Relaxed surfaces of Pb2ZrO4 (P42/mbc)

Miller indices refer to the conventional cell with roughly a = 8.9 Å, c = 6.4 Å. A slab's termination, or an adsorbate's site, needn't be the most stable one. Unless it was free, the lattice is the bulk crystal's, which may come from another functional.

A (110) slab (32 O, 16 Pb and 8 Zr atoms), relaxed in r2SCAN with the first 16 atoms held:
56
Lattice="6.4409 0 0 0 12.6073 0 0 0 27.4352" pbc="T T F"
Pb 0 0.086 11.745
Pb 3.22 6.218 11.745
O 0 2.982 11.931
O 3.22 3.321 11.931
O 1.61 9.455 12.666
O 4.831 9.455 12.666
Pb 0 8.277 13.632
Pb 3.22 10.634 13.632
Pb 3.22 1.973 13.804
Pb 0 4.331 13.804
O 1.61 3.152 14.769
O 4.831 3.152 14.769
O 3.22 9.286 15.505
O 0 9.625 15.505
Pb 3.22 6.39 15.691
Pb 0 12.521 15.691
Pb 3.22 8.063 7.921
Pb 0 10.848 7.921
O 1.61 9.455 8.433
O 4.831 9.455 8.433
Pb 3.22 0.314 9.308
O 3.22 2.793 9.274
O 0 3.511 9.274
Pb 0 5.989 9.308
O 3.22 8.07 10.244
O 0 10.84 10.244
Zr 1.61 3.152 10.495
Zr 4.831 3.152 10.495
O 1.571 1.019 10.573
O 4.87 1.019 10.573
O 1.65 5.285 10.573
O 4.791 5.285 10.573
Zr 1.61 9.455 10.6
Zr 4.831 9.455 10.6
O 0 8.144 10.713
O 3.22 10.767 10.713
O 3.22 1.84 16.722
O 0 4.463 16.722
Zr 1.61 3.152 16.835
Zr 4.831 3.152 16.835
O 1.65 7.323 16.862
O 4.791 7.323 16.862
Zr 1.61 9.455 16.94
Zr 4.831 9.455 16.94
O 1.571 11.588 16.862
O 4.87 11.588 16.862
O 0 1.767 17.191
O 3.22 4.537 17.191
Pb 0 6.618 18.128
Pb 3.22 12.293 18.128
O 0 9.097 18.161
O 3.22 9.814 18.161
O 1.61 3.152 19.003
O 4.831 3.152 19.003
Pb 0 1.759 19.514
Pb 3.22 4.544 19.514

A (100) slab (32 O, 16 Pb and 8 Zr atoms), relaxed in r2SCAN:
56
Lattice="6.4409 0 0 0 8.9147 0 0 0 34.3747" pbc="T T F"
Pb 3.22 3.699 7.693
O 1.618 3 9.003
O 4.823 3 9.003
O 3.22 5.221 9.383
Pb 0 1.649 9.553
O 0 5.566 9.848
Zr 1.609 4.551 10.515
Zr 4.831 4.551 10.515
O 0 3.222 11.261
O 3.22 3.608 11.619
Pb 0 7.399 11.846
Pb 3.22 1.352 11.902
O 1.602 5.878 12.103
O 4.839 5.878 12.103
O 1.608 1.414 13.423
O 4.833 1.414 13.423
Pb 0 2.922 13.608
Pb 3.22 5.719 13.599
O 3.22 8.006 13.906
O 0 7.789 14.141
Zr 1.612 8.875 14.949
Zr 4.828 8.875 14.949
O 0 1.088 15.767
O 3.22 0.826 16.028
Pb 0 5.891 16.317
Pb 3.22 3.094 16.408
O 1.603 7.414 16.459
O 4.837 7.414 16.459
O 1.603 2.956 17.915
O 4.837 2.956 17.915
Pb 3.22 7.552 17.966
Pb 0 1.434 18.058
O 3.22 5.283 18.346
O 0 5.545 18.607
Zr 1.612 4.418 19.426
Zr 4.828 4.418 19.426
O 0 3.331 20.234
O 3.22 3.549 20.469
Pb 3.22 1.262 20.775
Pb 0 7.38 20.766
O 1.608 5.872 20.952
O 4.833 5.872 20.952
O 1.602 1.421 22.272
O 4.839 1.421 22.272
Pb 0 2.941 22.528
Pb 3.22 5.81 22.473
O 3.22 8.066 22.756
O 0 7.679 23.114
Zr 1.609 0.093 23.86
Zr 4.831 0.093 23.86
O 0 1.108 24.527
Pb 0 6.106 24.822
O 3.22 0.764 24.991
O 1.618 7.457 25.372
O 4.823 7.457 25.372
Pb 3.22 8.157 26.682

A (111) slab (48 O, 24 Pb and 12 Zr atoms), relaxed in r2SCAN:
84
Lattice="10.998 0 0 3.772 10.331 0 0 0 29.2648" pbc="T T F"
O 11.015 3.989 7.57
Pb 11.184 8.51 7.894
Pb 10.518 1.925 8.103
O 9.206 7.787 8.4
O 3.435 0.891 8.916
O 12.286 6.785 8.877
Pb 7.966 6.062 9.131
Zr 11.602 4.858 9.195
O 6.633 8.18 9.237
Zr 8.192 9.566 9.184
O 10.198 10.167 9.198
Pb 3.564 6.283 9.455
O 8.888 2.178 9.677
Pb 6.663 1.921 9.993
O 11.557 2.71 9.967
O 9.991 5.018 10.315
O 2.282 4.86 10.511
Pb 2.489 1.648 10.788
O 7.412 6.539 11.234
Zr 6.21 8.283 11.21
O 7.946 9.53 11.184
O 5.09 10.055 11.217
Zr 9.854 3.106 11.279
O 4.343 7.218 11.356
Pb 13.905 9.689 11.505
O 6.791 0.972 12.01
O 8.078 3.493 12.25
Pb 12.096 5.844 12.315
O 9.811 1.398 12.505
Pb 9.874 9.24 12.46
O 11.148 3.906 12.745
Pb 7.771 5.607 13.175
O 6.158 7.992 13.338
Zr 7.982 1.795 13.512
Zr 4.381 6.924 13.469
O 14.137 8.629 13.453
O 5.609 5.228 13.551
O 2.809 5.498 13.709
Pb 4.523 3.309 13.804
O 8.727 9.854 14.264
O 11.535 10.254 14.481
Pb 11.357 2.675 14.6
Pb 6.549 9.849 14.665
O 6.371 2.271 14.784
O 9.178 2.67 15.001
Pb 13.383 9.215 15.461
O 4.099 7.027 15.556
O 12.297 7.296 15.713
Zr 6.152 0.398 15.753
O 3.769 3.895 15.812
Zr 2.527 5.6 15.796
O 11.748 4.532 15.927
Pb 10.135 6.917 16.089
O 6.758 8.619 16.52
O 4.322 0.795 16.76
Pb 8.032 3.284 16.805
Pb 5.81 6.681 16.95
O 9.828 9.032 17.015
O 7.343 1.222 17.255
Pb 4.001 2.835 17.76
O 2.565 5.307 17.909
O 1.818 2.47 18.048
O 10.494 5.985 18.031
Zr 8.052 9.418 17.986
O 9.96 2.994 18.081
Zr 11.696 4.241 18.055
Pb 0.646 0.545 18.477
O 4.626 7.664 18.754
O 7.915 7.506 18.949
Pb 7.471 0.272 19.271
O 6.349 9.814 19.297
O 5.246 0.015 19.587
Pb 3.344 6.241 19.81
O 11.273 4.344 20.027
O 7.708 2.358 20.067
Zr 9.714 2.958 20.08
Pb 9.94 6.462 20.134
Zr 6.304 7.666 20.07
O 10.699 1.303 20.349
O 5.62 5.739 20.387
O 8.7 4.737 20.865
Pb 3.616 0.268 21.161
Pb 6.722 4.015 21.371
O 6.891 8.536 21.695

A (201) slab (48 O, 24 Pb and 12 Zr atoms), relaxed in r2SCAN:
84
Lattice="8.9147 0 0 0 15.6656 0 0 0 26.6056" pbc="T T F"
O 7.908 1.838 7.546
O 5.464 9.67 7.546
Pb 6.339 2.923 8.637
Pb 7.033 10.756 8.637
Zr 0.18 1.336 8.991
Zr 4.277 9.168 8.991
Pb 7.057 6.902 9.056
Pb 6.315 14.735 9.056
Pb 2.673 6.223 9.208
Pb 1.784 14.055 9.208
O 1.187 3.11 9.307
O 3.27 10.943 9.307
O 2.109 0.52 9.381
O 7.371 4.707 9.448
O 4.849 7.199 9.424
O 2.348 8.353 9.381
O 6.001 12.54 9.448
O 8.523 15.032 9.424
O 7.773 2.147 10.366
O 5.599 9.98 10.366
Zr 0.042 4.019 10.693
O 0.997 5.851 10.742
Zr 4.415 11.852 10.693
O 3.46 13.684 10.742
Pb 3.03 2.122 10.791
Pb 1.427 9.955 10.791
O 7.48 7.502 11.147
O 5.892 15.335 11.147
O 1.281 2.942 12.006
O 3.177 10.775 12.006
Pb 7.359 0.876 12.332
Pb 6.013 8.709 12.332
O 8.008 4.806 12.435
Zr 0.035 6.702 12.413
O 5.364 12.639 12.435
Zr 4.423 14.535 12.413
Pb 5.73 4.641 12.488
Pb 7.642 12.474 12.488
O 3.346 0.66 12.624
O 1.112 8.493 12.624
O 5.849 2.424 12.848
O 7.523 10.257 12.848
O 1.392 5.855 13.758
O 3.065 13.688 13.758
O 7.803 7.619 13.982
O 5.569 15.452 13.982
Pb 1.272 3.638 14.117
Pb 3.185 11.471 14.117
Zr 4.492 1.577 14.193
O 3.55 3.473 14.171
Zr 8.88 9.41 14.193
O 0.907 11.306 14.171
Pb 2.902 7.404 14.274
Pb 1.556 15.236 14.274
O 5.738 5.337 14.6
O 7.634 13.17 14.6
O 3.023 0.778 15.458
O 1.435 8.61 15.458
Pb 7.487 6.157 15.814
Pb 5.885 13.99 15.814
O 5.454 2.428 15.864
Zr 4.5 4.26 15.913
O 7.918 10.261 15.864
Zr 8.873 12.093 15.913
O 3.316 6.132 16.24
O 1.141 13.965 16.24
O 0.392 1.08 17.182
O 2.913 3.572 17.157
O 6.567 7.759 17.225
O 4.066 8.913 17.182
O 1.544 11.405 17.157
O 6.805 15.592 17.225
O 5.644 5.169 17.298
O 7.728 13.002 17.298
Pb 7.131 2.057 17.398
Pb 6.242 9.89 17.398
Pb 2.6 1.377 17.55
Zr 4.638 6.944 17.614
Pb 1.858 9.21 17.55
Zr 8.734 14.777 17.614
Pb 1.882 5.357 17.968
Pb 2.575 13.189 17.968
O 3.451 6.442 19.06
O 1.006 14.275 19.06

A (212) slab (80 O, 40 Pb and 20 Zr atoms), relaxed in r2SCAN with the first 54 atoms held:
140
Lattice="10.998 0 0 3.772 18.5781 0 0 0 28.3607" pbc="T T F"
Pb 6.144 14.466 11.769
Pb 0.923 0.46 12.016
O 6.219 2.71 12.522
O 3.193 3.38 12.51
Pb 4.16 7.875 12.484
O 7.911 12.268 12.455
O 5.079 12.669 12.51
O 11.846 16.633 12.555
O 10.154 7.535 12.758
Zr 4.397 1.71 12.928
O 8.692 4.807 12.928
O 1.988 7.902 12.927
Zr 6.283 10.999 12.928
Pb 2.907 12.407 12.868
O 10.578 14.096 12.928
O 3.874 17.191 12.927
Pb 7.773 0.302 12.987
O 11.524 5.174 13.098
O 5.601 0.041 13.345
O 7.487 9.33 13.345
O 4.461 10 13.333
O 13.604 14.654 13.3
O 2.769 0.441 13.4
Pb 6.52 4.835 13.371
Pb 9.757 12.249 13.84
Pb 8.308 16.821 14.087
Zr 9.896 5.988 14.18
Zr 11.782 15.277 14.18
Pb 2.372 4.443 14.274
Pb 11.921 9.016 14.521
O 4.139 2.246 14.96
O 1.307 2.646 15.016
O 6.219 11.265 15.028
O 3.193 11.935 15.016
Pb 4.16 16.43 14.99
O 8.074 6.611 15.061
O 10.154 16.091 15.263
Zr 2.511 0.977 15.433
Pb 10.133 2.384 15.374
O 6.806 4.073 15.434
O 11.1 7.169 15.432
Zr 4.397 10.266 15.433
O 8.692 13.363 15.434
O 12.986 16.458 15.432
Pb 7.773 8.858 15.492
O 11.524 13.73 15.603
O 9.832 4.631 15.805
O 4.461 18.555 15.838
O 5.601 8.596 15.85
O 2.769 8.997 15.906
Pb 6.52 13.39 15.876
O 7.487 17.885 15.85
Pb 5.985 2.227 16.345
Pb 4.536 6.799 16.592
Pb 11.27 1.765 7.049
O 7.408 4.589 7.364
O 9.281 1.163 7.737
O 3.836 15.913 7.931
Zr 8.345 3.087 8.114
O 10.371 3.63 8.055
O 1.911 6.07 8.118
Pb 10.712 5.872 8.179
O 1.369 0.364 8.448
O 6.732 1.803 8.532
O 4.763 7.447 8.708
Pb 11.747 18.332 8.911
Pb 6.506 5.788 9.042
Pb 3.306 14.075 8.959
Pb 3.607 0.023 9.267
Zr 2.834 7.259 9.333
Pb 5.115 9.708 9.253
Zr 4.409 17.201 9.266
O 5.189 4.177 9.942
O 8.019 3.637 10.047
O 11.964 8.071 10.05
O 7.012 13.325 10.023
Pb 3.001 3.843 10.32
O 10.051 12.536 10.253
O 13.8 17.656 10.307
Zr 6.29 2.433 10.403
O 10.643 5.55 10.419
Pb 11.461 10.314 10.417
O 12.636 14.77 10.357
Zr 8.186 11.861 10.518
O 3.589 9.001 10.581
O 4.324 15.302 10.581
O 5.982 17.612 10.63
O 9.368 9.931 10.665
Pb 10.406 14.679 10.75
O 4.379 1.508 10.782
O 7.471 0.748 10.872
O 2.718 6.088 10.948
O 6.609 10.368 10.911
Pb 9.895 3.705 11.403
Pb 8.247 8.239 11.557
Zr 11.751 6.749 11.672
Zr 13.621 16.031 11.697
Zr 8.057 5.234 16.664
Zr 9.927 14.516 16.689
Pb 13.431 13.026 16.803
Pb 11.783 17.56 16.958
O 4.071 10.897 17.45
O 7.962 15.177 17.412
O 10.435 1.939 17.489
O 2.529 1.179 17.579
Pb 11.272 6.586 17.611
O 4.698 3.653 17.731
O 12.31 11.334 17.696
O 6.356 5.963 17.779
Zr 2.494 9.404 17.842
O 7.091 12.263 17.78
Pb 10.217 10.951 17.944
O 11.035 15.715 17.942
Zr 0.618 0.253 17.958
O 9.042 6.495 18.004
Pb 7.679 17.422 18.041
O 7.878 3.609 18.054
O 11.627 8.729 18.108
O 3.667 7.94 18.337
O 9.714 13.194 18.311
O 13.659 17.628 18.314
O 5.491 17.088 18.418
Zr 7.846 14.006 19.028
Pb 3.301 2.664 19.094
Zr 6.271 4.064 19.095
Pb 5.565 11.557 19.108
Pb 4.174 15.477 19.318
Pb 9.931 2.933 19.449
Pb 7.374 7.19 19.402
O 5.917 13.818 19.653
O 11.174 0.884 19.829
O 5.539 2.323 19.912
O 8.769 15.195 20.243
Pb 10.966 15.393 20.182
Zr 13.333 18.178 20.246
O 11.307 17.635 20.305
O 6.844 5.351 20.429
O 8.625 1.524 20.624
O 14.27 16.676 20.997
Pb 6.636 0.922 21.312

A (112) slab (64 O, 32 Pb and 16 Zr atoms), relaxed in r2SCAN with the first 40 atoms held:
112
Lattice="12.6073 0 0 0 14.1573 0 0 0 26.6257" pbc="T T F"
Pb 1.973 4.472 11.84
Pb 10.634 11.551 11.84
O 1.052 0.856 11.879
Zr 3.152 0.856 11.879
O 5.252 0.856 11.879
Zr 9.455 0.856 11.879
Pb 10.634 4.319 11.918
Zr 3.152 7.935 11.879
O 7.355 7.935 11.879
Zr 9.455 7.935 11.879
O 11.556 7.935 11.879
Pb 1.973 11.397 11.918
O 3.321 2.804 12.692
O 9.286 9.883 12.692
Pb 6.218 2.638 12.777
O 3.152 6.064 12.834
Pb 6.39 9.717 12.777
O 9.455 13.143 12.834
O 10.82 1.74 13.236
O 1.787 8.818 13.236
O 8.091 1.438 13.39
O 4.517 8.516 13.39
Pb 0.086 0.539 13.849
O 9.455 4.192 13.791
Pb 12.521 7.618 13.849
O 3.152 11.27 13.791
O 2.982 0.373 13.934
O 9.625 7.452 13.934
O 1.052 2.321 14.747
Zr 3.152 2.321 14.747
O 5.252 2.321 14.747
Zr 9.455 2.321 14.747
Pb 4.331 5.937 14.708
Zr 3.152 9.4 14.747
O 7.355 9.4 14.747
Zr 9.455 9.4 14.747
O 11.556 9.4 14.747
Pb 8.277 13.016 14.708
Pb 8.277 5.784 14.786
Pb 4.331 12.863 14.786
Pb 12.01 5.354 7.172
Pb 0.598 12.433 7.172
O 10.051 1.023 8.107
O 2.556 8.101 8.107
O 1.237 5.291 8.262
O 11.371 12.37 8.262
O 1.278 0 8.397
O 10.078 4.586 8.418
O 11.329 7.079 8.397
O 2.529 11.665 8.418
Pb 8.772 2.67 8.77
O 7.58 6.749 8.778
Pb 3.835 9.748 8.77
O 5.027 13.827 8.778
Zr 2.606 6.413 9.098
Zr 9.478 6.39 9.066
Zr 3.129 13.468 9.066
Zr 10.002 13.492 9.098
Pb 4.446 2.871 9.237
Pb 8.161 9.95 9.237
Pb 0.175 1.396 9.839
Pb 12.432 8.474 9.839
O 2.968 1.46 9.904
O 9.639 8.539 9.904
O 3.427 4.587 10.012
O 9.18 11.666 10.012
O 8.273 0.258 10.271
O 4.335 7.337 10.271
Pb 6.342 6.288 10.612
Pb 6.265 13.366 10.612
O 1.584 7.052 10.688
O 11.023 14.13 10.688
O 9.518 2.706 10.898
O 3.09 9.785 10.898
O 9.348 6.006 11.038
O 3.259 13.085 11.038
O 3.044 4.25 15.587
O 9.563 11.329 15.587
O 9.393 0.471 15.728
O 3.214 7.55 15.728
O 7.887 3.205 15.938
O 4.72 10.283 15.938
Pb 0.038 3.968 16.014
Pb 12.569 11.047 16.014
O 10.638 2.919 16.355
O 1.969 9.998 16.355
O 9.731 5.669 16.614
O 2.877 12.747 16.614
O 3.335 1.717 16.722
O 9.272 8.796 16.722
Pb 6.128 1.782 16.787
Pb 6.479 8.86 16.787
Pb 1.858 0.306 17.388
Pb 10.749 7.385 17.388
Zr 8.909 3.843 17.528
Zr 3.698 10.921 17.528
Zr 3.174 3.866 17.559
Zr 9.433 10.945 17.559
O 1.276 3.507 17.847
O 11.331 10.586 17.847
Pb 10.139 0.508 17.856
Pb 2.468 7.586 17.856
O 5.025 3.177 18.229
O 3.774 5.67 18.208
O 7.582 10.256 18.229
O 8.833 12.748 18.208
O 7.54 4.965 18.363
O 5.067 12.043 18.363
O 8.859 2.155 18.518
O 3.748 9.233 18.518
Pb 5.706 4.902 19.454
Pb 6.901 11.981 19.454

A (211) slab (64 O, 32 Pb and 16 Zr atoms), relaxed in r2SCAN with the first 58 atoms held:
112
Lattice="10.998 0 0 3.454 13.7295 0 0 0 30.7497" pbc="T T F"
O 4.333 6.079 11.755
O 2.575 4.015 12.215
O 1.988 0.801 12.268
O 9.96 0.233 12.625
O 5.601 3.751 12.832
Zr 2.511 6.04 12.832
O 10.419 8.328 12.833
Zr 4.238 12.904 12.832
Pb 6.422 1.707 13.08
O 5.866 11.584 13.132
O 2.253 8.113 13.176
Pb 8.247 8.547 13.219
O 3.034 11.278 13.397
Pb 10.035 4.696 13.6
Pb 11.86 11.694 13.553
Pb 2.274 2.371 13.806
Pb 4.099 9.369 13.76
O 11.1 2.786 13.963
Pb 5.887 5.517 14.141
O 8.268 2.481 14.228
O 11.881 5.951 14.184
Pb 7.712 12.357 14.28
Zr 9.896 1.16 14.527
O 3.715 5.737 14.527
Zr 11.623 8.025 14.527
O 8.533 10.313 14.528
O 0.72 0.102 14.735
O 11.559 10.049 15.145
O 12.146 13.264 15.092
O 9.801 7.985 15.605
O 9.214 4.771 15.658
O 6.188 4.204 16.014
Zr 8.01 3.145 16.222
O 12.827 7.722 16.222
Zr 9.737 10.01 16.222
O 6.647 12.298 16.223
O 9.638 1.825 16.521
Pb 2.65 5.678 16.47
O 9.479 12.084 16.566
Pb 4.475 12.518 16.609
O 6.806 1.52 16.787
Pb 4.634 1.935 16.943
Pb 6.263 8.666 16.99
Pb 9.5 6.341 17.196
Pb 11.325 13.339 17.15
O 7.328 6.756 17.353
Pb 13.113 9.488 17.531
O 4.496 6.451 17.618
O 8.109 9.922 17.574
Pb 11.484 2.598 17.67
O 1.307 0.554 17.918
Zr 6.124 5.131 17.917
O 10.941 9.707 17.917
Zr 7.851 11.995 17.917
O 7.946 4.072 18.125
O 4.333 0.291 18.535
O 4.92 3.505 18.482
O 6.028 11.956 18.995
Pb 4.844 4.233 7.803
O 5.533 2.206 7.892
O 9.188 10.175 8.819
O 3.237 4.21 9.447
O 6.099 9.818 9.363
Zr 7.934 8.909 9.562
O 7.129 0.035 9.695
Zr 6.224 1.831 9.683
O 6.598 7.141 9.655
O 6.035 4.119 9.787
Pb 4.555 7.975 9.997
O 9.247 7.356 10.129
Pb 2.727 0.508 10.189
Pb 1.212 4.163 10.28
Pb 9.556 11.71 10.392
Pb 9.223 0.771 10.517
O 7.43 12.454 10.547
Pb 7.758 5.678 10.691
Pb 11.237 8.164 10.766
O 4.662 1.929 10.901
O 4.58 12.36 10.865
Zr 4.477 4.114 11.15
Zr 6.017 10.95 11.06
O 7.712 2.223 11.184
O 12.226 6.156 11.156
O 7.91 9.804 11.372
O 4.928 9.269 11.745
O 5.434 8.766 19.004
O 2.452 8.23 19.378
Zr 2.431 0.192 19.6
O 10.194 2.082 19.566
O 9.133 11.878 19.594
Zr 4.345 7.085 19.69
O 2.246 2.376 19.848
O 5.782 5.675 19.884
Pb 10.123 9.87 19.983
Pb 13.602 12.357 20.059
Pb 8.683 3.535 20.233
O 2.932 5.581 20.203
Pb 11.804 6.325 20.358
Pb 5.696 0.142 20.47
Pb 4.181 3.797 20.561
O 12.113 10.679 20.62
Pb 5.807 10.06 20.753
O 0.873 0.186 20.963
Zr 0.684 2.475 21.067
O 10.777 4.27 21.055
O 3.764 10.894 21.095
Zr 2.428 9.125 21.188
O 3.671 0.095 21.302
O 4.263 8.217 21.387
O 12.172 7.859 21.931
Pb 2.064 0.072 22.946
O 1.375 2.099 22.858
